Tetragonal SrCaIn2Al2Se8 from first principles

SrCaIn2Al2Se8 was built from BaInAlTe4 (P4/nbm; itself a constructed crystal) by replacing 50% of the Ba by Sr in an ordered pattern, then replacing Ba by Ca, then replacing Te by Se.

Structure relaxed by HSE06 in the program VASP. Relaxed separately: r2SCAN (VASP) and the machine-learned potential PET-MAD-S 1.6+D3(BJ).

Computing times, on virtual CPUs of a shared Intel Xeon server
Method | k-points | One run
HSE06 (VASP) | 2×2×2 | 2.7 min on 8 CPUs
r2SCAN (VASP) | 4×4×4 | 3.8 min on 2 CPUs
HLE17 (VASP) | 4×4×4 | 9.4 min on 2 CPUs
M06-SX (VASP) | 2×2×2 | 2.4 min on 6 CPUs
PET-MAD-S 1.6+D3(BJ) | n/a | under 1 s on 1 CPU
One run is the wall time to compute the 14-atom cell from scratch, at fixed geometry with those k-points, plus any analysis of its bands, orbitals and charges, which differs between methods. Semilocal runs correct the energies, forces and stresses of HSE06 (VASP) for a coarse k-mesh, and a single run's time leaves them out.

The HSE06 k-mesh is coarse, which can put its gap about 0.1 eV off.

The crystal is tetragonal (P422). Its primitive cell in POSCAR format:
SrCaIn2Al2Se8
1.0
7.7257 0 0
0 7.7257 0
0 0 6.5698
Al In Se Sr Ca
2 2 8 1 1
Direct
0.5 0 0
0 0.5 0
0.5 0 0.5
0 0.5 0.5
0.8235 0.6685 0.2267
0.6685 0.8235 0.7733
0.3315 0.8235 0.2267
0.1765 0.6685 0.7733
0.1765 0.3315 0.2267
0.3315 0.1765 0.7733
0.6685 0.1765 0.2267
0.8235 0.3315 0.7733
0 0 0
0.5 0.5 0

Property | HSE06 | r2SCAN | PET-MAD-S 1.6+D3(BJ)
Band gap (eV) | 2.36 | 1.87 | n/a
Formation energy (eV/atom) | −1.269 | −1.309 | −1.311
Volume per atom (Å³) | 28.01 | 28.07 | 27.34
Bulk modulus (GPa) | n/a | n/a | 35
Harmonic-mean electron mass (m_e) | n/a | 0.276 | n/a
Harmonic-mean hole mass (m_e) | n/a | 0.78 | n/a

In HSE06 the gap is indirect; the conduction edge is mainly In s and Se p. PBEsol in the program VASP disagrees on the band gap, giving 1.25 eV.

At 0 K, PET-MAD-S 1.6+D3(BJ) finds no imaginary vibration in a supercell of 28 atoms.